Relaxed surfaces of ScMg2Zn (F-43m)

Miller indices refer to the conventional cell with roughly a = 6.9 Å. A slab's termination, or an adsorbate's site, needn't be the most stable one. Unless it was free, the lattice is the bulk crystal's, which may come from another functional.

A (110) slab (14 Mg, 7 Sc and 7 Zn atoms), relaxed in r2SCAN:
28
Lattice="4.8025 0 0 0 6.7918 0 0 0 29.3075" pbc="T T F"
Mg 2.401 5.112 6.75
Mg 0 3.421 7.424
Zn 2.401 1.556 7.581
Sc 0 6.742 7.62
Sc 2.401 3.513 9.621
Mg 2.401 6.745 9.831
Mg 0 1.778 9.87
Zn 0 5.072 9.971
Zn 2.401 1.743 12.211
Mg 2.401 5.052 12.188
Sc 0 0.01 12.271
Mg 0 3.396 12.283
Mg 0 1.704 14.654
Sc 2.401 3.413 14.654
Zn 0 5.1 14.654
Mg 2.401 6.773 14.654
Sc 0 0.01 17.037
Mg 0 3.396 17.025
Zn 2.401 1.743 17.097
Mg 2.401 5.052 17.12
Zn 0 5.072 19.337
Mg 0 1.778 19.437
Mg 2.401 6.745 19.476
Sc 2.401 3.513 19.686
Zn 2.401 1.556 21.726
Sc 0 6.742 21.688
Mg 0 3.421 21.884
Mg 2.401 5.112 22.558

A (311) slab (14 Mg, 7 Sc and 7 Zn atoms), relaxed in r2SCAN with the first 10 atoms held:
28
Lattice="4.8025 0 0 -2.4012 7.964 0 0 0 28.7226" pbc="T T F"
Zn 0 5.792 12.058
Mg 0 2.896 12.569
Mg 0 0 13.081
Sc 2.401 5.068 13.593
Zn 2.401 2.172 14.105
Mg 0 7.24 14.617
Mg 0 4.344 15.129
Sc 0 1.448 15.641
Zn 2.401 6.516 16.153
Mg 2.401 3.62 16.665
Sc 0 0.263 7.678
Zn 2.401 5.28 8.24
Mg 2.401 2.176 8.432
Mg 0 6.956 8.61
Sc 0 4.157 9.384
Zn 0 1.491 10.125
Mg 2.401 6.574 10.557
Mg 2.401 3.611 11.011
Sc 2.401 0.649 11.414
Mg 2.401 0.66 17.179
Sc 0 5.632 17.886
Zn 0 2.788 18.084
Mg 0 0.012 18.557
Sc 2.401 2.272 19.673
Mg 2.401 5.547 20.071
Zn 0 7.399 20.116
Mg 0 4.008 20.732
Mg 0 0.875 21.313

A (100) slab (10 Mg, 5 Sc and 5 Zn atoms), relaxed in r2SCAN with the first 8 atoms held:
20
Lattice="4.8025 0 0 0 4.8025 0 0 0 30.1815" pbc="T T F"
Zn 2.401 0 12.544
Mg 0 2.401 12.544
Sc 0 0 14.242
Mg 2.401 2.401 14.242
Mg 2.401 0 15.94
Zn 0 2.401 15.94
Mg 0 0 17.638
Sc 2.401 2.401 17.638
Mg 2.401 2.401 7.395
Sc 0 0 7.467
Mg 2.401 0 9.099
Zn 0 2.401 9.107
Mg 0 0 10.831
Sc 2.401 2.401 10.86
Zn 2.401 0 19.294
Mg 0 2.401 19.339
Sc 0 0 21.051
Mg 2.401 2.401 21.071
Zn 0 2.401 22.554
Mg 2.401 0 23.02

A (331) slab (14 Mg, 7 Sc and 7 Zn atoms), relaxed in r2SCAN with the first 10 atoms held:
28
Lattice="4.8025 0 0 2.4012 10.4668 0 0 0 25.4174" pbc="T T F"
Mg 2.401 0.551 10.956
Zn 2.401 9.365 11.345
Sc 4.802 7.712 11.735
Mg 2.401 6.06 12.124
Mg 4.802 4.407 12.514
Zn 2.401 2.754 12.903
Sc 4.802 1.102 13.293
Mg 4.802 9.916 13.683
Mg 2.401 8.263 14.072
Zn 4.802 6.611 14.462
Mg 2.401 5.364 7.44
Mg 4.802 3.234 7.914
Zn 2.401 1.539 8.375
Mg 4.802 8.571 8.431
Sc 4.802 0.019 8.691
Mg 2.401 7.304 9.549
Zn 4.802 5.549 9.741
Sc 2.401 3.879 10.017
Mg 4.802 2.234 10.595
Sc 2.401 5.102 14.932
Mg 4.802 3.353 15.202
Mg 2.401 1.573 15.677
Zn 2.401 10.391 15.949
Sc 4.802 8.835 16.365
Mg 4.802 5.443 17.221
Mg 2.401 7.202 17.327
Zn 2.401 3.708 17.396
Sc 4.802 2.084 17.786
